Relaxed structures from a DFT study of these cases:
- a Ga vacancy with added H near the interface of amorphous HfO2 on amorphous InGa3Zn2O8
- a Ga vacancy near the interface of amorphous HfO2 on amorphous InGa3Zn2O8

They can include metastable forms and reference structures, such as a clean host or a free molecule. Learned potentials proposed many of the starting structures, and made any amorphous part.

A periodic cell (Ga29Hf40In10O160Zn20, charge +3), relaxed in r2SCAN:
259
Lattice="11 0 0 0 11 0 0 0 25.96" pbc="T T T"
Ga 0.893 4.854 0.204
O 0.617 1.337 0.361
Ga 1.837 9.356 0.537
O 4.314 0.004 0.655
O 4.546 5.744 0.723
O 0.549 8.063 0.83
O 3.478 8.464 0.89
Zn 4.771 1.91 0.982
O 10.291 5.843 0.958
In 9.736 2.451 1.074
O 7.669 9.974 1.327
Zn 7.264 0.858 1.717
O 1.86 5.526 1.683
O 7.208 5.874 1.683
Zn 7.112 7.965 1.757
In 9.821 9.834 1.792
O 1.073 10.387 1.908
Ga 1.407 1.317 2.107
O 6.249 2.625 2.129
Zn 5.734 4.587 2.071
Ga 4.524 9.785 2.076
O 3.167 2.043 2.166
Ga 0.539 6.782 2.28
O 9.016 7.814 2.286
O 9.319 0.86 2.445
O 0.596 3.061 2.372
In 3.49 6.788 2.443
O 8.895 3.718 2.548
Ga 8.921 5.6 2.513
Zn 2.641 3.856 2.688
O 5.268 8.093 2.814
O 5.784 0.09 2.983
O 1.726 7.88 3.164
O 4.263 4.909 3.357
O 3.368 10.157 3.464
Zn 7.576 2.847 3.642
O 10.598 5.81 3.558
Zn 4.019 1.007 3.694
Ga 1.503 9.699 3.703
Ga 0.183 4.081 3.901
O 10.333 9.649 3.925
O 1.183 0.78 4.036
O 8.166 6.069 4.244
In 9.059 7.973 4.444
In 10.091 0.799 4.472
Ga 6.743 10.676 4.481
O 1.921 4.282 4.555
Ga 5.471 7.905 4.668
O 7.109 8.912 4.67
O 3.493 6.935 4.83
O 8.023 1.006 4.919
O 10.263 2.95 5.026
O 6.618 3.558 5.105
Ga 3.483 5.088 5.129
O 3.662 1.925 5.282
Ga 7.218 5.208 5.514
O 1.647 9.434 5.579
O 5.886 6.445 5.672
O 5.897 0.255 6.011
In 1.873 1.212 6.037
Ga 2.772 8.1 6.04
Zn 5.06 2.88 6.109
O 4.583 8.742 6.291
O 9.698 7.957 6.393
O 10.777 0.314 6.508
Zn 0.026 9.315 6.663
Ga 7.494 1.139 6.762
Ga 10.434 3.389 6.803
O 4.085 4.516 6.784
Ga 4.746 10.4 7.128
O 7.931 5.213 7.245
O 10.533 5.154 7.164
Zn 5.644 7.279 7.343
O 0.971 2.546 7.411
O 3.064 0.091 7.47
O 6.281 2.318 7.567
O 9.049 2.328 7.585
Ga 9.148 6.627 7.571
O 2.022 7.54 7.618
O 8.32 10.777 7.796
Ga 9.965 0.622 8.203
Zn 0.841 6.024 8.176
O 7.38 7.609 8.225
In 7.608 3.66 8.608
O 5.787 10.306 8.642
Ga 4.131 4.677 8.668
O 0.382 9.974 8.693
O 4.508 6.739 8.807
Ga 7.471 9.387 8.784
O 10.295 7.059 8.963
Ga 2.197 10.469 8.969
Zn 5.446 1.604 9.141
Zn 1.659 2.687 9.136
O 3.681 2.892 9.185
Ga 2.837 7.488 9.322
O 2.383 5.475 9.391
O 5.913 4.646 9.48
O 3.432 9.266 9.626
Ga 10.692 8.618 9.876
O 1.912 0.892 10.115
O 9.886 1.02 10.061
O 7.167 2.205 10.126
In 6.245 6.634 10.077
O 8.917 9.291 10.087
O 1.359 7.856 10.485
O 6.47 8.727 10.494
O 8.677 4.24 10.62
Ga 4.935 9.877 10.621
O 4.949 0.71 10.72
O 0.666 3.53 10.66
O 9.172 5.564 10.807
Ga 8.274 1.014 10.975
Zn 0.408 0.298 11.145
Ga 1.863 4.845 11.087
O 8.207 6.395 11.141
In 3.459 1.967 11.249
Zn 7.122 3.45 11.742
O 3.384 3.993 11.697
Ga 7.961 9.015 11.653
O 5.104 6.598 11.834
O 10.959 9.483 11.817
In 10.325 2.981 12.233
O 7.643 10.762 12.192
O 1.554 6.025 12.425
Ga 1.046 7.932 12.357
O 4.742 9.468 12.402
O 8.367 2.1 12.531
Ga 4.627 5.023 12.531
O 2.98 0.935 12.948
O 0.084 1.137 12.878
O 5.881 3.811 13.056
Zn 5.745 7.988 13.111
O 7.697 8.017 13.117
O 10.612 7.313 13.439
Zn 10.334 10.277 13.472
O 1.069 3.484 13.594
O 9.536 4.386 13.591
Zn 3.496 10.136 13.61
O 2.296 8.413 13.689
Hf 0.275 5.407 13.939
Hf 7.413 0.82 14.129
Hf 1.697 1.686 14.249
O 4.12 5.335 14.309
Zn 9.007 7.509 14.487
Hf 3.255 7.097 14.839
O 8.891 10.647 14.752
O 5.777 1.9 14.921
O 5.063 7.946 14.931
O 0.491 10.649 14.979
Hf 5.175 3.803 15.174
O 6.158 10.511 15.242
O 8.597 2.143 15.27
O 1.674 5.825 15.324
O 3.072 10.704 15.449
O 3.23 2.676 15.492
O 6.944 4.938 15.529
Hf 8.753 4.178 15.595
O 10.01 5.825 15.622
O 0.726 1.836 16.026
Hf 9.991 0.833 16.108
O 8.045 7.897 16.086
Hf 4.694 0.676 16.284
Hf 6.252 8.818 16.424
Hf 1.378 9.524 16.409
O 2.748 7.91 16.605
O 10.969 7.995 16.737
O 0.031 3.988 16.997
Hf 0.583 6.044 17.043
Hf 1.934 2.971 17.248
O 5.242 4.002 17.161
O 10.365 10.341 17.472
O 8.425 4.286 17.577
O 5.493 7.248 17.591
O 4.881 9.867 17.624
O 6.069 1.233 17.68
Hf 6.774 5.592 17.801
Hf 9.156 8.451 17.779
O 3.546 1.774 17.914
O 9.533 1.754 17.879
O 7.539 9.7 17.927
O 2.182 4.886 17.984
O 2.18 10.147 18.026
Hf 3.692 8.176 18.473
O 8.224 6.831 18.641
O 1.095 1.828 18.725
Hf 10.059 3.615 18.814
Hf 5.311 2.823 18.866
O 10.743 5.771 18.873
O 1.71 7.602 19.055
Hf 6.566 0.033 19.302
Hf 10.195 0.424 19.275
Hf 2.748 0.53 19.443
O 6.109 4.763 19.45
O 10.134 8.441 19.569
O 3.866 6.474 19.653
O 7.005 2.108 19.848
Hf 1.806 5.677 19.91
O 4.725 0.973 20.041
O 8.841 4.508 20.15
O 3.473 9.479 20.089
O 8.479 10.82 20.144
O 0.725 3.966 20.295
O 0.848 10.78 20.262
O 9.896 2.097 20.448
O 4.192 3.456 20.446
Hf 9.467 6.454 20.431
Hf 0.933 8.77 20.588
O 6.238 9.787 20.954
O 2.409 1.643 21.199
Hf 4.762 5.341 21.177
Hf 7.697 3.286 21.326
O 0.41 6.779 21.281
O 8.105 7.675 21.32
Hf 0.595 2.368 21.513
O 2.69 5.608 21.732
Hf 8.182 9.619 21.828
Hf 4.458 9.068 21.884
O 6.655 4.902 21.985
O 5.346 7.19 22.011
O 10.323 9.46 21.972
Hf 4.252 2.046 22.053
O 2.341 8.435 22.121
O 9.141 5.627 22.398
O 6.266 2.173 22.521
O 4.267 10.985 22.533
O 4.268 4.008 22.912
Hf 7.271 6.659 22.928
O 8.737 2.816 22.988
O 0.499 3.517 23.13
Hf 1.668 6.769 23.085
O 0.452 0.964 23.221
O 7.259 8.699 23.498
O 8.718 10.77 23.503
Hf 10.725 10.18 23.776
Hf 9.672 4.41 23.909
O 3.202 1.74 24.042
O 0.376 8.216 23.985
O 4.322 8.936 24.026
Hf 7.121 2.2 24.414
O 3.146 6.374 24.403
O 0.351 5.805 24.524
O 5.84 5.97 24.463
Hf 3.938 10.876 24.559
O 6.089 0.315 24.67
Hf 1.283 2.201 24.655
O 8.557 6.485 24.678
Hf 4.16 4.489 24.811
O 1.927 10.304 24.937
O 8.077 3.885 25.138
Hf 7.525 9.981 25.125
Hf 4.673 7.459 25.347
O 5.448 3.01 25.406
Hf 10.222 7.362 25.4
O 10.705 3.509 25.532
O 2.355 3.834 25.49
O 9.624 9.422 25.529
Zn 7.23 5.468 25.792
O 8.201 1.226 25.906
O 6.359 8.379 25.956

A periodic cell (Ga29Hf40In10O160Zn20, charge +1), relaxed in r2SCAN:
259
Lattice="11 0 0 0 11 0 0 0 25.96" pbc="T T T"
Ga 0.887 4.841 0.205
O 0.627 1.319 0.351
Ga 1.835 9.338 0.542
O 4.527 5.734 0.72
O 4.314 10.989 0.653
O 0.622 7.98 0.775
O 10.282 5.816 0.946
O 3.482 8.459 0.902
Zn 4.776 1.892 0.992
In 9.719 2.451 1.07
O 7.685 9.969 1.325
Zn 7.275 0.858 1.727
O 1.844 5.506 1.693
O 7.191 5.867 1.684
Zn 7.099 7.968 1.774
In 9.782 9.847 1.811
O 1.027 10.355 1.901
Ga 1.39 1.299 2.104
O 6.23 2.626 2.134
Zn 5.724 4.583 2.084
Ga 4.521 9.78 2.091
O 3.151 2.025 2.159
Ga 0.506 6.77 2.276
O 9.073 7.797 2.282
O 0.578 3.04 2.354
In 3.465 6.785 2.45
O 9.323 0.881 2.458
Ga 8.897 5.597 2.513
O 8.895 3.716 2.558
Zn 2.632 3.839 2.679
O 5.249 8.082 2.837
O 5.757 0.075 3.009
O 1.688 7.864 3.172
O 4.239 4.914 3.356
O 3.326 10.159 3.445
Zn 7.552 2.862 3.634
O 10.576 5.791 3.558
Zn 4.006 1.001 3.697
Ga 1.477 9.684 3.707
Ga 0.155 4.061 3.875
O 10.316 9.664 3.949
O 1.171 0.777 4.032
O 8.127 6.087 4.228
In 9.053 7.97 4.436
In 10.077 0.809 4.484
O 1.894 4.255 4.542
Ga 6.728 10.682 4.5
Ga 5.466 7.9 4.689
O 7.105 8.917 4.673
O 3.482 6.929 4.841
O 8.012 1.007 4.941
O 10.253 2.953 5.036
O 6.586 3.596 5.08
Ga 3.438 5.08 5.118
O 3.671 1.936 5.282
Ga 7.214 5.226 5.528
O 1.636 9.422 5.584
O 5.906 6.481 5.74
O 5.905 0.257 6.047
In 1.874 1.233 6.022
Zn 5.063 2.904 6.119
Ga 2.768 8.095 6.056
O 4.569 8.758 6.277
O 9.689 7.955 6.386
O 10.771 0.315 6.513
Zn 0.004 9.322 6.649
Ga 7.501 1.137 6.79
Ga 10.434 3.403 6.808
O 4.038 4.533 6.773
Ga 4.737 10.403 7.144
O 8.02 5.188 7.204
O 10.599 5.157 7.196
O 0.968 2.544 7.407
Zn 5.676 7.345 7.399
O 3.059 0.116 7.463
O 9.066 2.313 7.586
O 6.318 2.352 7.562
Ga 9.188 6.621 7.589
O 2.03 7.543 7.639
O 8.315 10.78 7.853
Ga 9.971 0.628 8.227
Zn 0.866 6.023 8.26
O 7.439 7.566 8.287
In 7.675 3.692 8.642
Ga 4.149 4.772 8.643
O 5.774 10.138 8.626
O 0.351 10.026 8.716
Ga 7.5 9.354 8.819
O 4.533 6.826 8.853
O 10.341 7.107 8.95
Ga 2.168 10.534 8.962
Zn 1.673 2.813 9.106
Zn 5.411 1.816 9.154
O 3.679 2.981 9.168
O 5.922 4.705 9.32
Ga 2.841 7.531 9.346
O 2.429 5.55 9.475
O 3.37 9.314 9.62
Ga 10.702 8.641 9.896
O 1.871 0.97 10.082
O 9.828 1.078 10.093
In 6.303 6.613 10.137
O 8.934 9.278 10.149
O 7.073 2.341 10.2
O 9.093 4.098 10.361
O 1.345 7.888 10.532
O 6.481 8.723 10.535
Ga 4.933 9.88 10.542
O 4.877 0.711 10.582
O 0.838 3.603 10.693
O 9.046 5.478 10.714
Ga 8.189 1.136 10.982
Zn 0.39 0.405 11.155
In 3.443 1.998 11.191
Ga 1.982 4.935 11.223
O 7.774 5.634 11.404
O 3.485 4.002 11.735
Ga 7.927 9.12 11.695
Zn 7.308 3.702 11.831
O 0.016 9.598 11.848
O 5.09 6.586 11.869
In 10.323 3.08 12.11
O 7.522 10.866 12.16
O 4.625 9.454 12.32
Ga 1.073 8.046 12.395
O 8.388 2.17 12.55
Ga 4.75 4.987 12.58
O 1.765 6.188 12.561
O 2.985 1.049 12.944
O 0.126 1.271 12.908
Zn 5.715 8.046 13.078
O 7.668 8.099 13.124
O 5.949 3.745 13.155
O 10.572 7.352 13.337
O 1.121 3.71 13.409
Zn 10.367 10.415 13.461
O 9.575 4.384 13.621
Zn 3.479 10.231 13.552
Hf 0.235 5.522 13.93
O 2.189 8.546 13.86
Hf 7.387 0.908 14.11
Hf 1.767 2.019 14.156
O 4.172 5.308 14.332
Zn 8.994 7.592 14.431
Hf 3.235 7.037 14.739
O 8.856 10.727 14.666
O 5.027 7.925 14.899
O 5.712 1.86 14.985
O 0.333 10.493 15.104
Hf 5.214 3.796 15.216
O 6.201 10.471 15.247
O 8.569 2.171 15.301
O 1.661 5.811 15.318
O 3.102 10.723 15.402
O 3.159 2.89 15.458
Hf 8.812 4.196 15.629
O 6.983 4.938 15.585
O 10.035 5.881 15.632
O 0.722 1.856 15.869
Hf 9.982 0.815 16.087
O 8.088 7.932 16.062
Hf 1.546 9.443 16.232
Hf 4.746 0.543 16.322
Hf 6.253 8.741 16.393
O 2.812 7.767 16.575
O 0.022 8.034 16.774
O 0.038 3.999 16.971
Hf 0.631 6.092 17.064
Hf 1.914 2.968 17.21
O 5.286 3.962 17.208
O 4.817 9.772 17.541
O 10.049 10.361 17.518
O 8.454 4.273 17.606
O 5.519 7.176 17.578
O 6.087 1.156 17.716
O 3.546 1.737 17.846
Hf 6.794 5.532 17.849
Hf 9.149 8.452 17.781
O 9.583 1.804 17.862
O 2.104 10.133 17.931
O 2.198 4.849 17.985
O 7.424 9.573 18
Hf 3.714 8.065 18.454
O 8.227 6.794 18.649
O 1.094 1.784 18.667
Hf 10.086 3.615 18.819
Hf 5.309 2.762 18.881
O 10.757 5.736 18.873
O 1.723 7.53 19.015
Hf 10.188 0.434 19.253
Hf 6.582 10.981 19.343
Hf 2.723 0.485 19.377
O 6.147 4.681 19.508
O 3.888 6.404 19.649
O 10.147 8.383 19.566
O 7.005 2.061 19.86
Hf 1.821 5.626 19.92
O 4.7 0.923 20.015
O 3.462 9.423 20.031
O 8.861 4.486 20.17
O 0.844 10.736 20.211
O 8.49 10.792 20.151
O 0.755 3.917 20.287
O 4.179 3.419 20.446
Hf 9.469 6.44 20.428
O 9.899 2.086 20.453
Hf 0.94 8.731 20.548
O 6.236 9.767 20.994
O 2.396 1.596 21.157
Hf 4.765 5.297 21.207
Hf 7.676 3.275 21.316
O 0.424 6.745 21.265
O 8.103 7.659 21.317
Hf 0.593 2.332 21.523
O 2.691 5.582 21.741
Hf 8.199 9.597 21.849
Hf 4.434 9.037 21.873
Hf 4.234 2.009 22.048
O 6.656 4.883 22.022
O 5.341 7.171 22.002
O 10.338 9.441 21.959
O 2.336 8.413 22.097
O 9.149 5.632 22.403
O 6.25 2.143 22.507
O 4.243 10.954 22.521
O 4.26 3.974 22.916
Hf 7.28 6.653 22.939
O 8.724 2.812 22.975
O 0.495 3.497 23.123
Hf 1.666 6.747 23.084
O 0.464 0.941 23.217
O 7.292 8.677 23.511
O 8.742 10.745 23.509
Hf 10.738 10.154 23.774
Hf 9.662 4.401 23.91
O 3.195 1.708 24.029
O 0.367 8.188 23.964
O 4.313 8.911 24.01
Hf 7.119 2.187 24.412
O 3.143 6.359 24.392
O 0.348 5.782 24.514
O 5.834 5.957 24.464
Hf 3.944 10.848 24.558
O 6.09 0.29 24.658
Hf 1.282 2.189 24.657
O 8.56 6.457 24.681
Hf 4.163 4.48 24.811
O 1.931 10.272 24.934
O 8.069 3.877 25.129
Hf 7.532 9.972 25.16
O 5.44 2.991 25.4
Hf 10.225 7.349 25.403
Hf 4.676 7.45 25.36
O 10.702 3.491 25.523
O 2.353 3.82 25.485
O 9.649 9.401 25.534
Zn 7.226 5.458 25.8
O 8.214 1.23 25.875
O 6.337 8.376 25.943

A periodic cell (Ga29Hf40In10O160Zn20, charge +2, net moment 1 μB), relaxed in r2SCAN:
259
Lattice="11 0 0 0 11 0 0 0 25.96" pbc="T T T"
Ga 0.883 4.843 0.218
O 0.62 1.323 0.355
Ga 1.828 9.351 0.545
O 4.289 10.997 0.647
O 4.522 5.739 0.724
O 0.593 8.014 0.794
O 10.287 5.825 0.949
O 3.47 8.465 0.898
Zn 4.773 1.893 1.001
In 9.712 2.464 1.073
O 7.698 9.968 1.326
Zn 7.282 0.864 1.721
O 1.842 5.515 1.7
O 7.186 5.876 1.704
Zn 7.096 7.977 1.77
In 9.793 9.844 1.807
O 1.038 10.371 1.911
Ga 1.39 1.31 2.104
O 6.231 2.64 2.137
Zn 5.715 4.59 2.083
Ga 4.507 9.787 2.082
O 3.15 2.03 2.164
O 0.581 3.055 2.349
Ga 0.507 6.784 2.28
O 9.061 7.789 2.297
O 9.331 0.886 2.445
Ga 8.896 5.616 2.529
In 3.461 6.786 2.45
O 8.903 3.733 2.569
Zn 2.629 3.841 2.69
O 5.239 8.086 2.824
O 5.754 0.082 2.972
O 1.695 7.878 3.169
O 4.234 4.91 3.364
O 3.337 10.16 3.462
Zn 7.543 2.887 3.633
O 10.582 5.807 3.564
Zn 4.002 1.004 3.703
Ga 1.483 9.697 3.712
Ga 0.146 4.073 3.866
O 10.307 9.675 3.946
O 1.173 0.794 4.039
O 8.154 6.078 4.274
In 9.049 7.983 4.441
In 10.082 0.817 4.47
Ga 6.737 10.688 4.454
O 1.882 4.24 4.564
Ga 5.459 7.908 4.667
O 7.096 8.923 4.663
O 3.464 6.918 4.841
O 8.015 1.021 4.898
O 10.255 2.964 5.036
O 6.62 3.576 5.136
Ga 3.428 5.075 5.122
O 3.653 1.974 5.266
Ga 7.208 5.229 5.556
O 1.604 9.408 5.58
O 5.89 6.482 5.712
O 5.887 0.291 5.97
In 1.842 1.339 6.019
Ga 2.731 8.082 6.037
Zn 5.038 2.915 6.13
O 4.541 8.764 6.253
O 9.662 7.996 6.402
O 10.768 0.359 6.524
Ga 7.496 1.199 6.723
Zn 10.986 9.366 6.657
Ga 10.391 3.445 6.8
O 4.042 4.553 6.787
Ga 4.699 10.439 7.04
O 10.548 5.199 7.195
O 7.95 5.221 7.282
O 3.032 0.144 7.412
O 0.909 2.589 7.445
Zn 5.616 7.36 7.352
O 6.252 2.323 7.558
O 9.026 2.375 7.583
Ga 9.164 6.647 7.571
O 1.999 7.54 7.632
O 8.311 10.841 7.806
Ga 9.956 0.703 8.223
O 7.377 7.642 8.249
Zn 0.833 6.041 8.262
O 5.759 10.278 8.549
In 7.546 3.671 8.663
Ga 4.121 4.739 8.662
O 0.36 10.02 8.715
O 4.5 6.845 8.831
Ga 7.476 9.434 8.767
Ga 2.166 10.561 8.916
O 10.291 7.12 8.97
Zn 5.698 1.316 9.1
Zn 1.612 2.832 9.153
O 3.582 3.005 9.174
Ga 2.805 7.545 9.329
O 5.883 4.728 9.412
O 2.408 5.576 9.491
O 3.361 9.327 9.59
Ga 10.675 8.666 9.897
O 7.206 2.145 10.024
In 6.278 6.678 10.034
O 1.911 0.973 10.082
O 9.938 1.108 10.109
O 8.902 9.371 10.104
O 1.328 7.883 10.548
O 6.444 8.788 10.495
Ga 4.855 9.825 10.623
O 4.96 0.638 10.688
O 0.724 3.725 10.703
O 8.652 4.304 10.722
O 9.257 5.598 10.782
Ga 8.284 1.14 11.003
O 8.378 6.513 11.026
Zn 0.467 0.319 11.146
In 3.56 2.026 11.092
Ga 2 4.957 11.229
Ga 7.914 9.147 11.657
O 3.488 4.008 11.765
O 10.956 9.553 11.847
O 5.335 6.514 11.873
In 10.479 2.939 12.197
O 7.545 10.882 12.185
O 4.518 9.286 12.345
Ga 1.06 8.036 12.411
Ga 4.838 4.936 12.533
O 8.534 2.119 12.575
Zn 7.805 3.976 12.603
O 1.808 6.181 12.615
O 0.266 1.139 12.934
O 3.112 1.095 12.879
Zn 5.752 7.998 13.117
O 7.699 8.095 13.086
O 6.073 3.771 13.187
O 10.57 7.296 13.324
O 1.085 3.627 13.505
O 9.487 4.425 13.531
Zn 3.486 10.251 13.536
Zn 10.344 10.389 13.475
Hf 0.245 5.48 13.939
O 2.147 8.549 13.909
Hf 7.383 0.881 14.119
Hf 1.897 1.912 14.206
O 4.22 5.294 14.282
Zn 9.018 7.604 14.442
Hf 3.215 6.991 14.708
O 8.835 10.714 14.697
O 5.003 7.897 14.901
O 5.736 1.882 15.005
O 0.27 10.428 15.138
Hf 5.247 3.813 15.249
O 6.163 10.468 15.2
O 8.603 2.181 15.288
O 1.658 5.765 15.324
O 3.007 10.893 15.315
O 3.195 2.898 15.476
O 7.047 4.905 15.63
O 10.043 5.866 15.61
Hf 8.889 4.154 15.799
O 0.748 1.81 15.879
O 8.082 7.95 16.048
Hf 9.986 0.801 16.104
Hf 1.549 9.413 16.2
Hf 4.726 0.556 16.318
Hf 6.228 8.741 16.381
O 2.788 7.718 16.558
O 0.011 8.035 16.776
O 10.981 3.987 16.957
Hf 0.637 6.106 17.081
Hf 1.895 2.956 17.214
O 5.275 3.986 17.231
O 4.74 9.76 17.431
O 9.987 10.36 17.541
O 5.51 7.181 17.582
O 6.06 1.144 17.715
O 8.425 4.247 17.701
O 3.53 1.74 17.845
Hf 9.117 8.458 17.79
O 9.591 1.812 17.871
Hf 6.772 5.54 17.883
O 2.09 10.144 17.887
O 2.165 4.836 17.986
O 7.365 9.559 18.009
Hf 3.693 8.044 18.444
O 1.083 1.796 18.677
O 8.215 6.79 18.652
Hf 5.295 2.761 18.895
Hf 10.11 3.604 18.882
O 10.745 5.719 18.872
O 1.706 7.518 19.002
Hf 10.188 0.433 19.261
Hf 2.719 0.473 19.371
Hf 6.586 10.997 19.367
O 6.146 4.677 19.539
O 3.873 6.388 19.642
O 10.131 8.371 19.564
O 6.999 2.065 19.856
Hf 1.816 5.621 19.933
O 4.695 0.922 20.009
O 3.484 9.419 19.996
O 8.878 4.478 20.217
O 0.85 10.717 20.191
O 8.49 10.791 20.154
O 0.758 3.913 20.307
Hf 9.46 6.441 20.446
O 9.91 2.074 20.471
O 4.167 3.418 20.452
Hf 0.916 8.721 20.553
O 6.236 9.78 21.003
O 2.391 1.583 21.15
Hf 4.756 5.3 21.228
Hf 7.648 3.283 21.33
O 0.418 6.735 21.266
O 8.09 7.661 21.317
Hf 0.597 2.319 21.549
O 2.686 5.585 21.749
Hf 4.427 9.039 21.869
Hf 8.196 9.597 21.857
O 6.647 4.889 22.044
O 5.332 7.175 21.999
O 10.341 9.437 21.957
Hf 4.219 2.01 22.06
O 2.333 8.411 22.075
O 9.145 5.659 22.427
O 6.236 2.142 22.508
O 4.232 10.954 22.515
O 4.253 3.978 22.924
O 8.71 2.824 22.977
Hf 7.276 6.661 22.957
O 0.492 3.499 23.133
Hf 1.664 6.75 23.095
O 0.463 0.943 23.222
O 7.287 8.683 23.515
O 8.745 10.747 23.506
Hf 10.74 10.153 23.78
Hf 9.656 4.403 23.918
O 3.188 1.711 24.024
O 0.373 8.19 23.966
O 4.302 8.911 24.003
Hf 7.107 2.194 24.419
O 3.138 6.362 24.397
O 0.346 5.785 24.518
O 5.83 5.966 24.474
Hf 3.936 10.848 24.555
O 6.081 0.294 24.659
Hf 1.28 2.194 24.669
O 8.549 6.47 24.702
Hf 4.159 4.486 24.824
O 1.917 10.277 24.929
O 8.065 3.881 25.14
Hf 7.532 9.982 25.163
O 5.433 2.995 25.407
Hf 10.224 7.35 25.404
Hf 4.671 7.459 25.364
O 10.698 3.496 25.527
O 2.35 3.822 25.495
O 9.648 9.405 25.526
Zn 7.223 5.462 25.817
O 8.206 1.232 25.87
O 6.323 8.396 25.946
